Relaxed structures: I4/mmm Sr4P2O(110) on I-42d CuInSe2(101)

2 cells of Sr4P2O(110) on 3 of CuInSe2(101), with [1-10] along [11-1]; the film is strained by +4.7% and −0.6% in the plane and −1.4% along its normal. The learned potential PET-MAD placed the film on the substrate, for up to three pairs of terminations. DFT then relaxed up to 6 Å on each side of the interface, with the rest of the substrate held and the rest of the film rigid, and the same atoms of each slab alone.

The interface (30 Cu, 30 In, 14 O, 28 P, 60 Se and 56 Sr atoms), relaxed in r2SCAN+rVV10:
218
Lattice="-2.893 6.4874 0 -14.4651 -6.4874 0 0 0 64" pbc="T T F"
Se -13.08 -0.687 7.648
Se -7.294 -0.687 7.648
Se -4.401 5.8 7.648
Se -15.65 -3.128 8.816
Se -9.864 -3.128 8.816
Se -6.971 3.359 8.816
In -14.028 1.174 9.024
In -8.242 1.174 9.024
In -2.456 1.174 9.024
In -11.549 -1.331 9.591
In -5.763 -1.331 9.591
In -2.87 5.156 9.591
Se -13.145 -5.708 10.552
Se -10.252 0.78 10.552
Se -4.466 0.78 10.552
Cu -14.609 -3.773 10.873
Cu -8.823 -3.773 10.873
Cu -5.93 2.715 10.873
Se -13.173 -1.92 11.586
Se -7.387 -1.92 11.586
Se -4.494 4.567 11.586
Cu -14.447 0.029 12.215
Cu -8.661 0.029 12.215
Cu -2.875 0.029 12.215
Se -13.031 1.921 12.742
Se -7.245 1.921 12.742
Se -1.458 1.921 12.742
In -11.572 -2.544 13.537
In -5.786 -2.544 13.537
In -2.893 3.944 13.537
Se -15.737 -0.599 14.184
Se -9.951 -0.599 14.184
Se -4.165 -0.599 14.184
In -14.465 -5.142 14.832
In -11.572 1.345 14.832
In -5.786 1.345 14.832
Se -13.019 -3.12 15.636
Se -7.233 -3.12 15.636
Se -4.34 3.368 15.636
Cu -14.465 -1.253 16.127
Cu -8.679 -1.253 16.127
Cu -2.893 -1.253 16.127
Se -13.193 0.691 16.774
Se -7.407 0.691 16.774
Se -1.621 0.691 16.774
Cu -11.572 -3.852 17.421
Cu -8.679 2.635 17.421
Cu -2.893 2.635 17.421
Se -15.912 -1.986 17.912
Se -10.126 -1.986 17.912
Se -7.233 4.502 17.912
In -14.465 -6.451 18.716
In -11.572 0.037 18.716
In -5.786 0.037 18.716
Se -12.844 -4.506 19.363
Se -9.951 1.981 19.363
Se -4.165 1.981 19.363
In -14.465 -2.562 20.011
In -8.679 -2.562 20.011
In -5.786 3.926 20.011
Se -13.019 -0.54 20.814
Se -7.233 -0.54 20.814
Se -1.447 -0.54 20.814
Cu -11.572 -5.16 21.305
Cu -8.679 1.327 21.305
Cu -2.893 1.327 21.305
Se -10.3 -3.216 21.953
Se -7.407 3.271 21.953
Se -1.621 3.271 21.953
Cu -11.572 -1.272 22.6
Cu -5.786 -1.272 22.6
Cu -2.893 5.216 22.6
Se -15.912 0.595 23.091
Se -10.126 0.595 23.091
Se -4.34 0.595 23.091
In -14.465 -3.87 23.895
In -8.679 -3.87 23.895
In -5.786 2.617 23.895
Se -12.844 -1.926 24.542
Se -7.058 -1.926 24.542
Se -4.165 4.561 24.542
In -14.465 0.018 25.189
In -8.679 0.018 25.189
In -2.893 0.018 25.189
Se -10.126 -4.447 25.993
Se -7.233 2.041 25.993
Se -1.447 2.041 25.993
Cu -11.572 -2.58 26.484
Cu -5.786 -2.58 26.484
Cu -2.893 3.907 26.484
Se -16.086 -0.636 27.132
Se -10.3 -0.636 27.132
Se -4.514 -0.636 27.132
Cu -14.444 -5.179 27.797
Cu -11.573 1.313 27.793
Cu -5.821 1.283 27.831
Se -10.088 3.157 28.239
Se -4.372 3.172 28.247
Se -12.977 -3.332 28.251
In -14.396 -1.301 28.988
In -8.68 -1.347 29.04
In -5.867 5.113 29.113
Se -1.468 0.704 29.57
Se -12.893 0.687 29.714
Se -7.084 0.581 29.814
In -8.728 2.616 30.415
In -2.984 2.673 30.409
In -11.662 -3.899 30.468
Cu -13.934 -6.029 30.711
Se -15.909 -1.725 31.079
Se -10.08 -1.937 31.177
Cu -5.31 -0.006 31.24
Cu -11.139 0.157 31.181
Se -7.037 4.431 31.391
Se -13.481 -4.209 32.225
Se -4.258 1.72 32.394
Se -10.27 1.964 32.37
Cu -5.391 3.731 33.142
Cu -14.562 -2.125 33.188
Cu -9.234 -3.46 33.363
Sr -8.43 -0.433 33.454
Sr -3.025 6.021 33.492
O -0.806 1.17 35.025
P -10.234 -2.677 35.134
P -14.809 -0.989 35.072
Sr -11.873 -0.011 35.083
Sr -3.485 0.137 35.115
O -9.398 1.073 35.112
Sr -12.834 -4.249 35.237
P -4.641 4.021 35.226
P -6.172 -1.008 35.349
Sr -7.296 2.518 35.377
Sr -1.753 3.041 36.237
Sr -10.462 2.937 36.374
Sr -8.793 -0.306 36.868
Sr -3.25 6.259 36.863
O -8.23 -2.148 38.348
Sr -14.257 -1.064 38.338
P -11.569 0.367 38.312
O -2.357 4.433 38.265
P -13.425 -4.349 38.366
Sr -10.571 -3.262 38.43
Sr -5.495 -1.094 38.399
P -2.931 0.507 38.375
P -7.654 2.193 38.442
Sr -4.769 3.152 38.419
Sr -8.849 -0.437 39.99
Sr -10.293 2.808 39.99
Sr -1.614 2.808 39.99
Sr -3.063 6.05 39.99
Sr -12.836 -4.156 41.662
P -10.096 -2.886 41.662
P -14.833 -1.228 41.66
P -6.154 -1.228 41.66
Sr -12.091 0.035 41.66
Sr -3.412 0.035 41.66
O -9.573 1.184 41.661
O -0.894 1.184 41.661
Sr -7.05 2.332 41.662
P -4.31 3.602 41.662
Sr -8.847 -0.436 43.333
Sr -10.296 2.807 43.332
Sr -1.616 2.807 43.332
Sr -3.061 6.052 43.333
P -13.387 -4.471 45.002
Sr -10.645 -3.208 45.003
O -8.126 -2.06 45.004
Sr -14.282 -0.912 45.004
Sr -5.603 -0.912 45.004
P -11.543 0.358 45.005
P -2.864 0.358 45.005
P -7.601 2.016 45.002
Sr -4.859 3.279 45.003
O -2.34 4.427 45.004
Sr -8.849 -0.437 46.675
Sr -10.293 2.808 46.675
Sr -1.614 2.808 46.675
Sr -3.063 6.05 46.675
Sr -12.836 -4.156 48.347
P -10.096 -2.886 48.347
P -14.833 -1.228 48.345
P -6.154 -1.228 48.345
Sr -12.091 0.035 48.346
Sr -3.412 0.035 48.346
O -9.573 1.184 48.347
O -0.894 1.184 48.347
Sr -7.05 2.332 48.347
P -4.31 3.602 48.347
Sr -8.847 -0.436 50.018
Sr -10.296 2.807 50.017
Sr -1.616 2.807 50.017
Sr -3.061 6.052 50.018
P -13.439 -4.317 51.635
Sr -10.565 -3.28 51.62
Sr -14.27 -1.055 51.623
Sr -5.591 -1.055 51.623
P -11.592 0.423 51.633
P -2.913 0.423 51.633
P -7.653 2.17 51.635
Sr -4.779 3.208 51.62
O -8.12 -2.07 51.688
O -2.334 4.417 51.688
Sr -8.921 -0.279 53.139
Sr -3.135 6.208 53.139
Sr -10.386 2.994 53.71
Sr -1.707 2.995 53.71
Sr -12.84 -4.253 54.727
Sr -12.034 -0.003 54.724
Sr -3.355 -0.004 54.724
Sr -7.054 2.234 54.727
P -10.284 -2.702 54.782
P -14.894 -0.883 54.786
P -6.215 -0.883 54.786
P -4.497 3.785 54.782
O -9.515 1.029 55.077
O -0.836 1.029 55.077
Sr -8.708 -0.765 56.4
Sr -2.922 5.722 56.4

The strained slab of I4/mmm Sr4P2O(110) alone (14 O, 28 P and 56 Sr atoms), relaxed in r2SCAN+rVV10:
98
Lattice="-2.893 6.4874 0 -14.4651 -6.4874 0 0 0 35.84" pbc="T T F"
Sr -8.687 -0.788 6.516
Sr -2.898 5.701 6.516
O -9.499 1.007 7.82
O -0.815 1.009 7.821
P -10.262 -2.696 8.137
P -14.888 -0.879 8.132
P -6.21 -0.877 8.131
P -4.476 3.793 8.136
Sr -12.801 -4.278 8.218
Sr -12.014 -0.026 8.217
Sr -3.335 -0.03 8.217
Sr -7.013 2.208 8.218
Sr -10.359 2.978 9.206
Sr -1.681 2.976 9.207
Sr -8.901 -0.292 9.772
Sr -3.115 6.195 9.772
O -8.1 -2.078 11.222
O -2.315 4.408 11.223
P -13.433 -4.321 11.282
Sr -10.539 -3.302 11.303
Sr -14.246 -1.077 11.299
Sr -5.567 -1.078 11.299
P -11.567 0.422 11.285
P -2.888 0.423 11.284
P -7.647 2.167 11.281
Sr -4.752 3.185 11.303
Sr -8.832 -0.44 12.905
Sr -10.277 2.805 12.905
Sr -1.598 2.805 12.905
Sr -3.046 6.047 12.905
Sr -12.819 -4.159 14.577
P -10.079 -2.889 14.577
P -14.816 -1.231 14.575
P -6.137 -1.231 14.575
Sr -12.075 0.032 14.575
Sr -3.396 0.032 14.575
O -9.556 1.18 14.577
O -0.877 1.18 14.577
Sr -7.033 2.328 14.577
P -4.293 3.598 14.577
Sr -8.83 -0.439 16.248
Sr -10.279 2.803 16.248
Sr -1.6 2.803 16.248
Sr -3.044 6.048 16.248
P -13.37 -4.475 17.917
Sr -10.628 -3.212 17.918
O -8.11 -2.064 17.919
Sr -14.265 -0.915 17.919
Sr -5.586 -0.915 17.919
P -11.526 0.355 17.92
P -2.847 0.355 17.92
P -7.584 2.013 17.917
Sr -4.842 3.276 17.918
O -2.324 4.424 17.919
Sr -8.832 -0.44 19.59
Sr -10.277 2.805 19.591
Sr -1.598 2.805 19.591
Sr -3.046 6.047 19.59
Sr -12.819 -4.159 21.262
P -10.079 -2.889 21.262
P -14.816 -1.231 21.26
P -6.137 -1.231 21.26
Sr -12.075 0.032 21.261
Sr -3.396 0.032 21.261
O -9.556 1.18 21.262
O -0.877 1.18 21.262
Sr -7.033 2.328 21.262
P -4.293 3.598 21.262
Sr -8.83 -0.439 22.933
Sr -10.279 2.803 22.933
Sr -1.6 2.803 22.933
Sr -3.044 6.048 22.933
P -13.423 -4.321 24.55
Sr -10.548 -3.283 24.536
Sr -14.253 -1.058 24.539
Sr -5.574 -1.058 24.539
P -11.575 0.419 24.549
P -2.896 0.419 24.549
P -7.637 2.167 24.55
Sr -4.762 3.204 24.536
O -8.103 -2.073 24.603
O -2.317 4.414 24.603
Sr -8.904 -0.282 26.055
Sr -3.118 6.205 26.055
Sr -10.369 2.991 26.625
Sr -1.69 2.991 26.625
Sr -12.823 -4.257 27.643
Sr -12.017 -0.007 27.64
Sr -3.338 -0.007 27.64
Sr -7.037 2.231 27.643
P -10.267 -2.706 27.697
P -14.877 -0.887 27.702
P -6.198 -0.887 27.702
P -4.481 3.782 27.697
O -9.498 1.026 27.992
O -0.819 1.026 27.992
Sr -8.691 -0.768 29.316
Sr -2.905 5.719 29.316

The interface (30 Cu, 30 In, 14 O, 28 P, 60 Se and 56 Sr atoms), relaxed in r2SCAN+rVV10:
218
Lattice="-2.893 6.4874 0 -14.4651 -6.4874 0 0 0 64" pbc="T T F"
Se -12.857 -4.429 7.648
Se -9.964 2.059 7.648
Se -4.178 2.059 7.648
Cu -14.464 -5.808 8.422
Cu -11.571 0.68 8.422
Cu -5.785 0.68 8.422
Cu -14.17 -3.112 9.016
Cu -8.384 -3.112 9.016
Cu -5.491 3.376 9.016
Se -13.161 -0.758 9.196
Se -7.375 -0.758 9.196
Se -4.482 5.729 9.196
In -11.69 -5.101 9.84
In -8.797 1.387 9.84
In -3.011 1.387 9.84
Se -15.82 -3.203 10.654
Se -10.034 -3.203 10.654
Se -7.141 3.284 10.654
In -11.594 -1.179 11.244
In -5.808 -1.179 11.244
In -2.915 5.309 11.244
Se -13.01 -5.686 12.046
Se -10.117 0.802 12.046
Se -4.331 0.802 12.046
Cu -14.465 -3.834 12.538
Cu -8.679 -3.834 12.538
Cu -5.786 2.654 12.538
Se -13.193 -1.889 13.185
Se -7.407 -1.889 13.185
Se -4.514 4.598 13.185
Cu -14.465 0.055 13.833
Cu -8.679 0.055 13.833
Cu -2.893 0.055 13.833
Se -13.019 1.922 14.324
Se -7.233 1.922 14.324
Se -1.447 1.921 14.324
In -11.572 -2.544 15.127
In -5.786 -2.544 15.127
In -2.893 3.944 15.127
Se -15.737 -0.599 15.775
Se -9.951 -0.599 15.775
Se -4.165 -0.599 15.775
In -14.465 -5.142 16.422
In -11.572 1.345 16.422
In -5.786 1.345 16.422
Se -13.019 -3.12 17.226
Se -7.233 -3.12 17.226
Se -4.34 3.368 17.226
Cu -14.465 -1.253 17.717
Cu -8.679 -1.253 17.717
Cu -2.893 -1.253 17.717
Se -13.193 0.691 18.364
Se -7.407 0.691 18.364
Se -1.621 0.691 18.364
Cu -11.572 -3.852 19.012
Cu -8.679 2.635 19.012
Cu -2.893 2.635 19.012
Se -15.912 -1.986 19.503
Se -10.126 -1.986 19.503
Se -7.233 4.502 19.503
In -14.465 -6.451 20.306
In -11.572 0.037 20.306
In -5.786 0.037 20.306
Se -12.844 -4.506 20.954
Se -9.951 1.981 20.954
Se -4.165 1.981 20.954
In -14.465 -2.562 21.601
In -8.679 -2.562 21.601
In -5.786 3.926 21.601
Se -13.019 -0.54 22.405
Se -7.233 -0.54 22.405
Se -1.447 -0.54 22.405
Cu -11.572 -5.16 22.896
Cu -8.679 1.327 22.896
Cu -2.893 1.327 22.896
Se -10.3 -3.216 23.543
Se -7.407 3.271 23.543
Se -1.621 3.271 23.543
Cu -11.572 -1.272 24.19
Cu -5.786 -1.272 24.19
Cu -2.893 5.216 24.19
Se -15.912 0.595 24.681
Se -10.126 0.595 24.681
Se -4.34 0.595 24.681
In -14.465 -3.87 25.485
In -8.679 -3.87 25.485
In -5.786 2.617 25.485
Se -12.844 -1.926 26.132
Se -7.058 -1.926 26.132
Se -4.165 4.561 26.132
In -14.465 0.018 26.78
In -8.679 0.018 26.78
In -2.893 0.018 26.78
Se -10.206 -4.374 27.477
Se -7.192 2.028 27.649
Se -1.482 2.061 27.575
Cu -5.73 -2.562 28.062
Cu -11.705 -2.602 28.155
Cu -3.021 3.819 28.166
Se -16.243 -0.616 28.581
Se -10.407 -0.607 28.63
Se -4.543 -0.577 28.736
Cu -11.444 1.476 29.086
Cu -14.514 -5.126 29.378
Cu -5.89 1.326 29.619
Se -7.251 -3.208 29.842
Se -13.092 -3.295 29.999
Se -4.178 3.034 30.198
In -14.404 -1.087 30.315
In -5.775 5.054 30.539
In -8.853 -1.313 30.58
Se -13.185 1.132 30.739
Se -1.311 0.563 31.305
Se -7.538 0.775 31.432
In -9.354 2.674 32.289
In -2.205 2.871 32.277
In -11.959 -3.978 32.384
Se -7.391 4.457 32.463
Se -10.281 -1.862 32.649
Se -15.471 -1.385 32.625
Sr -4.9 1.017 33.025
Sr -12.435 0.18 33.392
Sr -0.769 -0.274 34.292
P -10.484 2.409 34.59
P -12.348 -5.037 34.685
P -2.543 2.537 34.722
Sr -8.698 -0.058 34.763
O -12.224 -1.339 35.127
O -2.781 -1.225 35.15
Sr -14.22 -2.582 35.301
Sr -5.109 -2.193 35.383
P -6.17 0.835 35.577
Sr -10.676 -2.903 36.047
Sr -4.866 3.486 36.415
Sr -3.343 0.388 36.713
Sr -12.135 0.257 36.77
O -10.08 -4.362 38.123
P -9.588 -0.479 38.241
Sr -12.753 -5.326 38.309
O -4.045 2.195 38.335
Sr -7.699 -3.103 38.449
P -13.547 -2.077 38.391
Sr -6.99 1.05 38.401
P -3.718 6.108 38.444
P -7.716 4.301 38.456
Sr -1.937 3.443 38.624
Sr -10.864 -2.785 39.946
Sr -12.309 0.46 39.946
Sr -3.63 0.46 39.946
Sr -5.078 3.702 39.946
P -12.111 -5.237 41.615
P -8.169 -3.579 41.618
Sr -14.108 -2.309 41.617
Sr -5.429 -2.309 41.617
O -11.585 -1.161 41.617
O -2.906 -1.161 41.617
Sr -9.066 -0.013 41.616
Sr -0.388 -0.013 41.616
P -6.325 1.25 41.615
P -2.383 2.909 41.618
Sr -10.862 -2.784 43.288
Sr -12.311 0.459 43.289
Sr -3.632 0.459 43.289
Sr -5.076 3.704 43.288
Sr -12.662 -5.553 44.96
O -10.138 -4.404 44.96
Sr -7.62 -3.256 44.959
P -13.557 -1.993 44.958
P -4.878 -1.993 44.958
P -9.615 -0.335 44.96
P -0.936 -0.335 44.96
Sr -6.876 0.935 44.96
O -4.352 2.083 44.96
Sr -1.834 3.231 44.959
Sr -10.864 -2.785 46.631
Sr -12.309 0.46 46.631
Sr -3.63 0.46 46.631
Sr -5.078 3.702 46.631
P -12.111 -5.237 48.3
P -8.169 -3.579 48.303
Sr -14.108 -2.309 48.302
Sr -5.429 -2.309 48.302
O -11.585 -1.161 48.302
O -2.906 -1.161 48.302
Sr -9.066 -0.013 48.301
Sr -0.388 -0.013 48.301
P -6.325 1.25 48.3
P -2.383 2.909 48.303
Sr -10.862 -2.784 49.973
Sr -12.311 0.459 49.974
Sr -3.632 0.459 49.974
Sr -5.076 3.704 49.973
Sr -12.674 -5.41 51.579
O -10.145 -4.395 51.644
Sr -7.7 -3.185 51.576
P -13.505 -2.147 51.59
P -4.825 -2.147 51.59
P -9.566 -0.4 51.589
Sr -6.888 1.078 51.579
O -4.359 2.093 51.644
Sr -1.914 3.302 51.576
P -3.78 6.087 51.589
Sr -12.237 0.302 53.095
Sr -3.558 0.302 53.095
Sr -10.772 -2.972 53.666
Sr -4.986 3.516 53.666
Sr -14.104 -2.211 54.683
Sr -5.425 -2.211 54.683
Sr -9.124 0.026 54.68
Sr -0.445 0.026 54.68
P -14.943 0.906 54.742
P -6.264 0.906 54.742
P -10.874 2.725 54.737
P -2.195 2.725 54.737
O -11.643 -1.006 55.033
O -2.964 -1.006 55.033
Sr -12.45 0.788 56.356
Sr -3.771 0.788 56.356
